Relaxed structures: P3121 BaZnO2(01-12) on Fd-3m Ge(110)

1 cell of BaZnO2(01-12) on 3 of Ge(110), with [2-1-10] along [001]; the film is strained by −1.4% and −3.5% in the plane and +2.6% along its normal. The learned potential PET-MAD placed the film on the substrate, for up to three pairs of terminations. DFT then relaxed up to 6 Å on each side of the interface, with the rest of the substrate held and the rest of the film rigid, and the same atoms of each slab alone.

The interface (21 Ba, 66 Ge, 6 H, 42 O and 21 Zn atoms), relaxed in r2SCAN+rVV10:
156
Lattice="0 5.658 0 -12.0024 0 0 0 0 56" pbc="T T F"
H -11.991 1.942 7.005
H -7.991 1.942 7.005
H -3.99 1.942 7.005
H -10.001 5.136 7.001
H -6 5.136 7.001
H -1.999 5.136 7.001
Ge -11.999 2.852 8.247
Ge -7.998 2.852 8.247
Ge -3.997 2.852 8.247
Ge -9.998 4.229 8.246
Ge -5.997 4.229 8.246
Ge -1.997 4.229 8.246
Ge -9.998 0.001 10.218
Ge -5.998 0.001 10.218
Ge -1.997 0.001 10.218
Ge -11.998 1.418 10.218
Ge -7.998 1.418 10.218
Ge -3.997 1.418 10.218
Ge -12.001 2.829 12.22
Ge -8 2.829 12.22
Ge -3.999 2.829 12.22
Ge -9.999 4.246 12.22
Ge -5.999 4.246 12.22
Ge -1.998 4.246 12.22
Ge -10.002 0 14.221
Ge -6.001 0 14.221
Ge -2 0 14.221
Ge -8.002 1.415 14.221
Ge -4.001 1.415 14.221
Ge 0 1.415 14.221
Ge -8.002 2.829 16.221
Ge -4.001 2.829 16.221
Ge 0 2.829 16.221
Ge -10.002 4.244 16.221
Ge -6.001 4.244 16.221
Ge -2 4.244 16.221
Ge -10.002 0 18.222
Ge -6.001 0 18.222
Ge -2 0 18.222
Ge -8.002 1.415 18.222
Ge -4.001 1.415 18.222
Ge 0 1.415 18.222
Ge -8.002 2.829 20.222
Ge -4.001 2.829 20.222
Ge 0 2.829 20.222
Ge -10.002 4.244 20.222
Ge -6.001 4.244 20.222
Ge -2 4.244 20.222
Ge -10.002 0 22.223
Ge -6.001 0 22.223
Ge -2 0 22.223
Ge -8.002 1.415 22.223
Ge -4.001 1.415 22.223
Ge 0 1.415 22.223
Ge -8.014 2.823 24.235
Ge -3.996 2.821 24.238
Ge -11.985 2.857 24.181
Ge -6.007 4.231 24.209
Ge -2.009 4.23 24.211
Ge -9.978 4.261 24.258
Ge -6.003 0.051 26.144
Ge -11.989 1.37 26.089
Ge -3.982 1.388 26.244
Ge -1.975 5.645 26.204
Ge -9.995 0.007 26.309
Ge -7.993 1.449 26.27
Ge -4.094 3.026 28.087
Ge -10.089 3.954 28.149
Ge -1.846 4.083 28.096
Ge -0.054 2.478 28.202
Ge -6.01 4.519 28.22
Ge -7.903 2.849 28.305
O -1.551 4.796 29.757
O -4.341 2.486 29.885
O -10.168 4.339 30.114
Zn -4.952 4.273 30.519
Ba -10.422 1.201 30.666
Ba -2.289 1.28 30.741
Zn -8.384 3.613 30.676
Zn -0.096 4.153 30.822
Ba -6.36 1.244 30.917
O -6.817 4.394 31.331
O -0.25 2.609 31.915
O -4.043 5.168 31.964
O -8.714 2.286 32.236
O -0.02 5.415 32.453
Zn -0.466 1.353 33.407
O -5.965 1.484 33.526
Zn -4.219 0.738 33.555
Ba -10.264 3.922 33.631
Ba -2.15 4.082 33.555
O -2.465 1.471 33.702
Ba -6.298 4.068 33.724
Zn -7.95 1.433 33.801
O -8.404 5.456 34.636
O -11.823 2.244 34.97
O -4.446 5.103 35.127
O -7.962 2.607 35.44
Zn -8.357 4.277 36.244
O -1.76 4.327 36.314
Ba -2.093 1.256 36.411
Ba -6.048 1.158 36.456
Ba -9.984 1.272 36.526
Zn -0.032 3.599 36.468
O -10.317 4.354 36.646
Zn -3.731 4.264 36.684
O -4.165 2.6 37.476
O -7.62 5.14 37.783
O -0.265 2.273 37.997
O -3.782 5.436 38.31
Zn -4.177 1.448 39.114
O -9.582 1.498 39.184
Zn -7.854 0.77 39.337
Ba -1.867 3.987 39.326
Ba -9.915 4.085 39.281
Ba -5.803 4.101 39.396
O -6.136 1.526 39.516
Zn -11.553 1.435 39.554
O -11.987 5.429 40.346
O -3.439 2.311 40.653
O -8.087 5.103 40.866
O -11.603 2.607 41.18
Zn -11.998 4.277 41.984
O -5.402 4.327 42.053
Ba -9.689 1.158 42.196
Ba -5.735 1.256 42.15
Zn -3.673 3.599 42.207
Ba -1.622 1.272 42.265
Zn -7.372 4.264 42.423
O -1.956 4.354 42.385
O -7.806 2.6 43.216
O -11.261 5.141 43.522
O -3.888 2.283 43.711
O -7.416 5.427 44.028
Zn -7.785 1.422 44.87
O -1.217 1.534 44.932
Ba -5.467 3.951 45.048
Ba -9.473 4.065 44.968
Ba -1.58 4.119 45.029
Zn -11.509 0.8 45.098
O -9.755 1.473 45.246
Zn -3.213 1.46 45.307
O -3.63 5.394 45.901
O -7.079 2.132 46.495
O -11.688 5.186 46.685
O -3.328 2.645 46.911
Zn -7.353 3.787 47.577
O -9.122 4.19 47.628
Zn -3.69 4.335 47.7
Ba -9.353 1.138 47.825
Zn -11.089 3.884 47.837
O -5.715 4.441 47.892
Ba -1.381 1.181 47.996
Ba -5.142 1.291 48.299
O -11.293 2.343 48.709
O -3.208 5.591 48.965

The strained slab of P3121 BaZnO2(01-12) alone (21 Ba, 42 O and 21 Zn atoms), relaxed in r2SCAN+rVV10:
84
Lattice="0 5.658 0 -12.0024 0 0 0 0 33.6" pbc="T T F"
O -0.512 5.594 7.17
O -4.417 2.355 7.424
Ba -10.575 1.303 7.85
Ba -2.323 1.194 8.165
O -10 4.452 8.236
Ba -6.351 1.16 8.322
Zn -4.607 3.905 8.285
Zn -0.032 4.331 8.43
Zn -8.349 3.817 8.526
O -6.573 4.204 8.5
O -0.37 2.636 9.226
O -4.022 5.203 9.451
O -8.614 2.167 9.622
O -0.092 5.393 10.222
Zn -0.486 1.458 10.837
O -5.954 1.488 10.903
Zn -4.201 0.808 11.049
Ba -10.239 3.95 11.077
Ba -2.131 4.119 11.122
O -2.485 1.535 11.219
Ba -6.252 4.078 11.159
Zn -7.937 1.436 11.258
O -8.309 5.44 12.09
O -11.821 2.313 12.416
O -4.438 5.118 12.592
O -7.954 2.623 12.906
Zn -8.349 4.293 13.71
O -1.752 4.343 13.78
Ba -6.04 1.174 13.922
Ba -2.085 1.272 13.876
Zn -0.024 3.615 13.933
Ba -9.976 1.288 13.992
Zn -3.723 4.28 14.149
O -10.309 4.37 14.111
O -4.157 2.615 14.942
O -7.612 5.156 15.248
O -0.257 2.289 15.462
O -3.774 5.452 15.775
O -9.574 1.514 16.649
Zn -4.169 1.464 16.579
Ba -9.907 4.101 16.746
Zn -7.846 0.786 16.803
Ba -1.859 4.003 16.791
Ba -5.795 4.117 16.861
Zn -11.544 1.451 17.019
O -6.128 1.541 16.981
O -11.979 5.444 17.811
O -3.431 2.327 18.118
O -8.079 5.118 18.332
O -11.595 2.623 18.645
Zn -11.99 4.293 19.449
O -5.393 4.343 19.519
Ba -5.726 1.272 19.616
Ba -9.681 1.174 19.661
Ba -1.614 1.288 19.731
Zn -3.665 3.615 19.672
Zn -7.364 4.28 19.889
O -1.948 4.37 19.851
O -7.798 2.615 20.681
O -11.253 5.156 20.988
O -3.88 2.299 21.176
O -7.408 5.443 21.493
Zn -7.777 1.438 22.335
O -1.209 1.549 22.397
Ba -9.465 4.081 22.434
Ba -5.459 3.967 22.513
Ba -1.572 4.135 22.494
Zn -11.501 0.816 22.564
O -9.747 1.489 22.712
Zn -3.205 1.476 22.773
O -3.621 5.41 23.367
O -7.071 2.148 23.96
O -11.68 5.202 24.151
O -3.32 2.661 24.376
Zn -7.345 3.803 25.043
O -9.114 4.206 25.093
Zn -3.682 4.351 25.165
Ba -9.345 1.154 25.29
Zn -11.08 3.9 25.302
O -5.707 4.457 25.358
Ba -1.373 1.196 25.462
Ba -5.134 1.307 25.764
O -11.285 2.359 26.174
O -3.2 5.607 26.43
